Relaxed surfaces of Bi4GeS7 (P-3m1)

Miller indices refer to the conventional cell with roughly a = 4.0 Å, c = 23.3 Å. A slab's termination, or an adsorbate's site, needn't be the most stable one. Unless it was free, the lattice is the bulk crystal's, which may come from another functional.

A (0001) slab (4 Bi, 1 Ge and 7 S atoms), relaxed in r2SCAN+rVV10 with the first 6 atoms held:
12
Lattice="3.9839 0 0 -1.9919 3.4501 0 0 0 33.5628" pbc="T T F"
Ge 0 0 12.059
S 1.992 1.15 13.545
Bi 0 2.3 15.441
S 0 0 16.889
S 1.992 1.15 19.681
Bi 0 2.3 21.13
S 0 0 7.231
Bi 1.992 1.15 8.677
S 0 2.3 10.575
S 0 0 23.005
Bi 1.992 1.15 24.884
S 0 2.3 26.333

A (0001) slab (8 Bi, 2 Ge and 14 S atoms), relaxed in r2SCAN+rVV10:
24
Lattice="3.9839 0 0 0 6.9002 0 0 0 36.3548" pbc="T T F"
Ge 0 6.732 7.529
S 1.992 0.963 8.64
S 0 4.782 8.756
Bi 0 2.242 10.632
Bi 1.992 5.711 10.565
S 0 0.072 12.036
S 1.992 3.361 12.025
S 0 4.599 14.844
S 1.992 1.149 14.856
Bi 0 2.298 16.302
Bi 1.992 5.75 16.299
S 1.992 3.453 18.181
S 0 6.898 18.173
Bi 1.992 1.152 20.053
Bi 0 4.601 20.055
S 0 2.301 21.499
S 1.992 5.751 21.511
S 0 0.089 24.33
S 1.992 3.378 24.319
Bi 1.992 1.208 25.723
Bi 0 4.64 25.789
S 1.992 5.568 27.599
S 0 2.487 27.715
Ge 1.992 3.618 28.826

A (10-14) slab (16 Bi, 4 Ge and 28 S atoms), relaxed in r2SCAN+rVV10 with the first 24 atoms held:
48
Lattice="3.9839 0 0 0 25.8812 0 0 0 23.9034" pbc="T T F"
S 1.992 2.246 10.149
Bi 0 0.408 10.35
S 0 13.302 10.32
S 1.992 24.072 10.311
Bi 1.992 7.06 10.465
S 0 9.261 10.492
Bi 1.992 11.462 10.52
Ge 0 22.202 10.492
Bi 0 18.115 10.635
S 0 5.221 10.665
S 1.992 20.332 10.673
S 1.992 16.277 10.836
S 0 0.406 13.067
S 1.992 11.462 13.239
S 0 22.232 13.23
Bi 1.992 24.449 13.268
Bi 0 5.221 13.383
S 1.992 7.422 13.411
Bi 0 9.622 13.439
Ge 1.992 20.362 13.411
S 1.992 3.381 13.583
Bi 1.992 16.275 13.554
S 0 18.492 13.592
S 0 14.437 13.755
S 0 4.096 7.344
Bi 1.992 2.459 7.491
S 1.992 15.213 7.516
S 0 25.764 7.586
S 1.992 11.076 7.698
Bi 0 13.571 7.655
Bi 0 9.141 7.787
Ge 1.992 24.211 7.802
S 1.992 7.174 7.896
S 0 18.192 8.032
Bi 1.992 20.096 7.971
S 0 22.074 8.101
S 1.992 20.49 15.803
Bi 0 22.467 15.933
S 1.992 24.372 15.871
S 0 9.509 16.008
Bi 1.992 7.542 16.116
Ge 0 18.353 16.101
Bi 1.992 3.112 16.249
S 0 5.607 16.205
S 1.992 16.8 16.318
S 0 1.469 16.387
Bi 0 14.224 16.412
S 1.992 12.587 16.56
